Relaxed structures from a DFT study of these cases:
- the Ta-O pair (Ta on Al's site and interstitial O) in Al (Fm-3m); 108-site supercell
- Ta on Al's site in Al (Fm-3m); 108-site supercell
- interstitial O in Al (Fm-3m); 108-site supercell

They can include metastable forms, forms that only their symmetry keeps from distorting, and reference structures, such as a clean host or a free molecule. Many lattices were held, and may come from another functional. Learned potentials proposed many of the starting structures, and made any amorphous part.

A supercell with Ta in place of Al and interstitial O (107 Al, 1 O and 1 Ta atoms), relaxed in r2SCAN:
109
Lattice="0 0 11.9621 11.9621 0 0 0 11.9621 0" pbc="T T T"
Al 3.989 3.988 0
Al 3.961 7.949 0.002
Al 7.971 7.939 0.004
Al 0.001 7.976 0
Al 3.952 11.959 0.004
O 6.821 10.809 1.153
Al 1.982 0.007 1.991
Al 9.97 0.011 1.976
Al 0.007 1.992 1.979
Al 3.961 2.018 1.996
Al 7.985 1.995 1.976
Al 1.985 3.999 1.995
Al 5.992 3.984 1.982
Al 9.966 3.995 1.979
Al 0.012 5.972 1.995
Al 3.979 5.965 1.997
Al 7.982 5.969 1.991
Al 5.967 7.919 2.008
Al 9.993 7.948 1.996
Al 1.978 7.966 1.997
Al 3.931 9.954 2.008
Al 11.959 9.98 1.982
Al 5.896 0.116 2.078
Al 8.091 9.884 2.078
Al 0.001 0 3.986
Al 1.983 2.006 4
Al 5.979 2.018 4.014
Al 9.962 1.988 3.977
Al 0.001 3.989 3.988
Al 3.976 4.002 3.999
Al 7.975 3.988 3.986
Al 1.987 5.975 3.995
Al 5.977 5.965 3.996
Al 9.981 5.971 4
Al 7.972 7.949 4.014
Al 0.014 7.963 3.999
Al 3.966 7.953 4.009
Al 1.978 9.965 3.996
Al 5.967 9.954 4.043
Al 9.993 9.967 4.014
Al 3.961 11.96 4.014
Al 7.971 11.959 4.023
Al 1.988 0.005 5.987
Al 5.983 0.007 5.993
Al 9.975 0.006 5.972
Al 0.003 1.995 5.975
Al 3.975 2.006 5.991
Al 7.98 2.001 5.972
Al 1.991 3.994 5.983
Al 5.979 3.999 5.99
Al 9.97 3.99 5.975
Al 0.006 5.979 5.983
Al 3.979 5.975 5.987
Al 7.979 5.976 5.987
Al 1.987 7.967 5.987
Al 5.977 7.966 5.997
Al 9.981 7.962 5.991
Al 0.012 9.967 5.99
Al 3.979 9.965 5.997
Al 7.982 9.971 5.993
Al 0.009 0.006 7.966
Al 3.989 0 7.974
Al 7.981 0.006 7.952
Al 2 1.995 7.972
Al 5.995 1.992 7.967
Al 9.975 2 7.956
Al 0.01 3.997 7.965
Al 3.987 3.989 7.973
Al 7.981 3.996 7.966
Al 1.991 5.979 7.969
Al 5.979 5.972 7.963
Al 9.97 5.987 7.972
Al 0.001 7.974 7.973
Al 3.976 7.963 7.961
Al 7.975 7.976 7.974
Al 1.985 9.967 7.963
Al 5.992 9.98 7.978
Al 9.966 9.983 7.967
Al 10 0.026 9.937
Al 8.001 2.025 9.937
Al 5.979 7.948 9.944
Al 3.961 9.967 9.944
Al 2.003 0.006 9.961
Al 5.999 0.011 9.967
Al 0.019 2 9.962
Al 3.997 1.988 9.975
Al 2 3.99 9.967
Al 5.995 3.995 9.97
Al 9.975 4.006 9.962
Al 0.003 5.987 9.967
Al 3.975 5.971 9.956
Al 7.98 5.99 9.961
Al 1.983 7.962 9.956
Al 9.962 7.985 9.975
Al 0.007 9.983 9.97
Al 7.985 9.986 9.967
Al 5.896 9.884 11.846
Ta 8.068 0.093 11.869
Al 10 2.025 11.936
Al 0.022 0.006 11.956
Al 2.003 2.001 11.956
Al 5.999 1.995 11.951
Al 0.009 3.996 11.956
Al 7.981 4.01 11.956
Al 1.988 5.976 11.957
Al 5.983 5.969 11.955
Al 9.975 5.99 11.956
Al 1.982 9.971 11.955
Al 9.97 9.986 11.951

A supercell with Ta in place of Al and interstitial O (107 Al, 1 O and 1 Ta atoms), relaxed in r2SCAN:
109
Lattice="0 0 11.9621 11.9621 0 0 0 11.9621 0" pbc="T T T"
Al 1.999 1.989 0.006
Al 5.968 1.981 0.037
Al 9.947 1.972 0.02
Al 3.974 3.999 0.005
Al 7.967 4.024 0.014
Al 5.969 5.984 0.014
Al 9.964 5.986 0.006
Al 0.012 7.962 0.005
Al 3.981 7.969 0.001
Al 7.971 7.953 0.007
Al 1.996 9.956 0.014
Al 5.978 9.965 0.012
Al 9.955 9.956 0.037
Al 0.037 11.955 0.014
Al 3.965 11.959 0.007
Ta 7.947 11.934 0.062
Al 3.981 1.987 1.989
Al 7.968 1.987 1.996
Al 11.961 1.981 1.976
Al 1.995 3.992 1.993
Al 5.98 3.993 1.991
Al 9.955 3.986 1.976
Al 0.004 5.982 1.993
Al 3.978 5.985 2.002
Al 7.967 5.984 1.997
Al 1.997 7.965 2.002
Al 5.985 7.972 1.985
Al 9.962 7.968 1.989
Al 0.006 9.967 1.991
Al 3.984 9.973 1.985
Al 7.964 9.959 2.011
Al 1.996 11.954 1.997
Al 5.971 11.952 2.011
Al 9.961 11.955 1.996
Al 2.005 2.002 3.976
Al 5.981 1.984 3.984
Al 9.962 1.987 3.964
Al 0.016 4.003 3.968
Al 3.986 3.99 3.986
Al 7.973 3.999 3.981
Al 1.996 5.984 3.985
Al 5.975 5.982 3.992
Al 9.977 5.993 3.976
Al 0.003 7.974 3.986
Al 3.981 7.969 3.983
Al 7.969 7.958 3.985
Al 1.995 9.963 3.992
Al 5.972 9.959 3.981
Al 9.959 9.969 3.984
Al 0.011 11.961 3.981
Al 3.971 11.957 3.985
Al 7.965 11.953 3.991
Al 0.04 2.008 5.942
Al 7.973 1.998 5.947
Al 9.982 4.027 5.942
Al 9.972 11.96 5.947
Al 2 0.003 5.983
Al 3.983 1.994 5.981
Al 2.011 4.003 5.967
Al 5.975 3.995 5.978
Al 0.015 5.998 5.967
Al 3.988 5.983 5.98
Al 7.977 5.987 5.983
Al 1.995 7.976 5.98
Al 5.968 7.958 5.974
Al 9.968 7.97 5.981
Al 7.966 9.947 5.964
Al 0.007 9.963 5.978
Al 3.97 9.956 5.974
Al 5.959 11.953 5.964
Al 10.086 2.111 7.852
Al 7.9 11.887 7.881
Al 0.033 0.007 7.969
Al 2.014 2.003 7.969
Al 5.964 1.987 7.978
Al 0.041 4.028 7.962
Al 3.989 3.992 7.981
Al 7.982 4.021 7.969
Al 2.007 5.994 7.972
Al 5.977 5.982 7.98
Al 9.978 6.001 7.969
Al 0.005 7.976 7.981
Al 3.979 7.967 7.974
Al 7.972 7.966 7.974
Al 1.995 9.964 7.98
Al 5.969 9.957 7.979
Al 9.962 9.952 7.978
Al 3.979 11.959 7.974
O 9.011 1.037 8.877
Al 0.025 1.983 9.974
Al 3.989 1.98 9.984
Al 2 3.994 9.965
Al 5.989 3.984 9.988
Al 9.958 4.013 9.974
Al 0.006 5.988 9.965
Al 3.979 5.985 9.973
Al 7.972 5.994 9.973
Al 1.997 7.966 9.973
Al 5.99 7.973 9.98
Al 9.955 7.976 9.984
Al 3.986 9.977 9.98
Al 7.97 9.973 9.992
Al 11.958 9.976 9.988
Al 2.007 11.96 9.973
Al 5.986 11.957 9.992
Al 7.922 2.007 10.066
Al 9.982 11.909 10.066
Al 0.002 3.99 11.961
Al 1.99 5.978 11.959

A supercell with Ta in place of Al and interstitial O (107 Al, 1 O and 1 Ta atoms), relaxed in r2SCAN with forces of up to 0.13 eV/Å left:
109
Lattice="0 0 11.9621 11.9621 0 0 0 11.9621 0" pbc="T T T"
Al 0.016 -0.001 0
Al 3.957 0.003 0.028
Ta 7.974 0.008 0
Al 1.991 1.993 0
Al 6.002 2.008 0.03
Al 9.957 1.983 0.007
Al 3.984 3.99 0.004
Al 7.983 4.016 0.008
Al 1.987 5.974 0.007
Al 5.978 5.981 0.002
Al 3.976 7.951 0.026
Al 7.974 7.956 -0.001
Al 11.956 7.969 0.005
Al 1.964 9.957 0.028
Al 5.995 9.981 0.027
Al 9.952 9.985 0.001
Al 1.989 0 1.996
Al 5.997 0.004 1.992
Al 9.953 0.001 1.978
Al 3.993 1.984 1.986
Al 7.981 1.983 1.983
Al 11.957 1.979 1.981
Al 1.994 3.983 1.996
Al 5.995 3.986 1.989
Al 9.957 3.979 1.983
Al 3.985 5.976 2.002
Al 7.972 5.983 1.992
Al 11.96 5.981 1.996
Al 1.986 7.968 2.004
Al 5.992 7.981 1.982
Al 9.955 7.986 1.98
Al 3.99 9.976 1.994
Al 7.976 9.985 1.977
Al 11.949 9.979 1.987
Al 3.982 0.003 3.982
Al 7.975 -0.001 4.003
Al 11.959 0.001 3.984
Al 1.987 2.002 3.982
Al 5.992 1.984 3.98
Al 9.956 1.979 3.982
Al 3.995 3.977 3.975
Al 7.973 3.984 3.989
Al 11.953 3.978 3.978
Al 1.998 5.983 3.987
Al 5.979 5.977 3.983
Al 9.971 5.981 3.985
Al 4.001 7.984 3.979
Al 7.98 7.969 3.982
Al 11.954 7.987 3.98
Al 1.992 9.966 3.987
Al 5.995 9.977 3.973
Al 9.962 9.979 3.974
Al 1.971 0.007 5.959
Al 9.971 0 5.976
Al 3.983 2.012 5.964
Al 7.975 1.993 5.978
Al 11.956 2.002 5.975
Al 1.991 3.984 5.978
Al 5.978 3.986 5.977
Al 9.971 3.983 5.981
Al 0 5.983 5.985
Al 3.994 5.979 5.98
Al 7.982 5.974 5.975
Al 1.996 7.983 5.983
Al 5.987 7.954 5.96
Al 9.979 7.968 5.974
Al -0.001 9.966 5.979
Al 3.99 9.964 5.965
Al 8.003 9.957 5.952
Al 5.982 11.96 5.961
Al 8.003 0.003 7.944
Al 3.918 0.06 7.906
Al 6.077 9.899 7.898
Al 11.957 0.003 7.97
Al 1.977 2.012 7.97
Al 5.998 2.005 7.977
Al 9.961 1.984 7.98
Al 3.996 3.984 7.983
Al 7.979 3.99 7.972
Al 11.949 3.977 7.982
Al 1.993 5.979 7.982
Al 5.984 5.974 7.972
Al 9.977 5.976 7.973
Al 3.995 7.96 7.982
Al 8.001 7.951 7.963
Al 11.954 7.984 7.988
Al 1.978 9.964 7.977
Al 9.969 9.976 7.977
O 5.012 10.96 9
Al 9.966 0.004 9.984
Al 6.051 0.132 10.038
Al 3.99 2.005 9.986
Al 8.005 2.008 9.989
Al 11.954 1.984 9.979
Al 1.99 3.986 9.966
Al 5.998 3.991 9.985
Al 9.964 3.986 9.983
Al 3.985 5.974 9.971
Al 7.977 5.981 9.966
Al 11.958 5.977 9.966
Al 1.972 7.954 9.975
Al 5.996 7.96 9.983
Al 9.957 7.981 9.98
Al 8.001 9.981 9.982
Al 11.947 9.977 9.983
Al 1.974 11.96 9.969
Al 3.911 9.899 10.065
Al 0.001 3.984 11.96
Al 9.967 5.983 11.959

A supercell with Ta in place of Al (107 Al and 1 Ta atoms), relaxed in r2SCAN with forces of up to 0.10 eV/Å left:
108
Lattice="0 0 11.9621 11.9621 0 0 0 11.9621 0" pbc="T T T"
Al 0.017 0 0
Al 3.971 0 0
Ta 7.975 0 0
Al 1.994 1.992 0
Al 5.998 1.977 0
Al 9.951 1.977 0
Al 0 3.987 0
Al 3.987 3.987 0
Al 7.975 4.004 0
Al 1.994 5.981 0
Al 5.982 5.981 0
Al 9.967 5.981 0
Al 0 7.975 0
Al 3.987 7.975 0
Al 7.975 7.958 0
Al 1.994 9.97 0
Al 5.998 9.985 0
Al 9.951 9.985 0
Al 1.994 0 1.992
Al 5.998 0 1.977
Al 9.951 0 1.977
Al 3.995 1.982 1.982
Al 7.975 1.977 1.977
Al 11.954 1.982 1.982
Al 1.994 3.985 1.995
Al 5.993 3.98 1.982
Al 9.956 3.98 1.982
Al 3.989 5.981 1.995
Al 7.975 5.981 1.992
Al 11.96 5.981 1.995
Al 1.994 7.977 1.995
Al 5.993 7.983 1.982
Al 9.956 7.983 1.982
Al 3.995 9.98 1.982
Al 7.975 9.985 1.977
Al 11.954 9.98 1.982
Al 0 0 3.987
Al 3.987 0 3.987
Al 7.975 0 4.004
Al 1.994 1.995 3.985
Al 5.993 1.982 3.98
Al 9.956 1.982 3.98
Al 3.997 3.978 3.978
Al 7.975 3.987 3.987
Al 11.953 3.978 3.978
Al 1.994 5.981 3.981
Al 5.979 5.981 3.985
Al 9.97 5.981 3.985
Al 3.997 7.984 3.978
Al 7.975 7.975 3.987
Al 11.953 7.984 3.978
Al 1.994 9.967 3.985
Al 5.993 9.98 3.98
Al 9.956 9.98 3.98
Al 1.994 0 5.981
Al 5.982 0 5.981
Al 9.967 0 5.981
Al 3.989 1.995 5.981
Al 7.975 1.992 5.981
Al 11.96 1.995 5.981
Al 1.994 3.981 5.981
Al 5.979 3.985 5.981
Al 9.97 3.985 5.981
Al 3.994 5.981 5.981
Al 7.975 5.981 5.981
Al 11.956 5.981 5.981
Al 1.994 7.981 5.981
Al 5.979 7.977 5.981
Al 9.97 7.977 5.981
Al 3.989 9.967 5.981
Al 7.975 9.97 5.981
Al 11.96 9.967 5.981
Al 0 0 7.975
Al 3.987 0 7.975
Al 7.975 0 7.958
Al 1.994 1.995 7.977
Al 5.993 1.982 7.983
Al 9.956 1.982 7.983
Al 3.997 3.978 7.984
Al 7.975 3.987 7.975
Al 11.953 3.978 7.984
Al 1.994 5.981 7.981
Al 5.979 5.981 7.977
Al 9.97 5.981 7.977
Al 3.997 7.984 7.984
Al 7.975 7.975 7.975
Al 11.953 7.984 7.984
Al 1.994 9.967 7.977
Al 5.993 9.98 7.983
Al 9.956 9.98 7.983
Al 1.994 0 9.97
Al 5.998 0 9.985
Al 9.951 0 9.985
Al 3.995 1.982 9.98
Al 7.975 1.977 9.985
Al 11.954 1.982 9.98
Al 1.994 3.985 9.967
Al 5.993 3.98 9.98
Al 9.956 3.98 9.98
Al 3.989 5.981 9.967
Al 7.975 5.981 9.97
Al 11.96 5.981 9.967
Al 1.994 7.977 9.967
Al 5.993 7.983 9.98
Al 9.956 7.983 9.98
Al 3.995 9.98 9.98
Al 7.975 9.985 9.985
Al 11.954 9.98 9.98
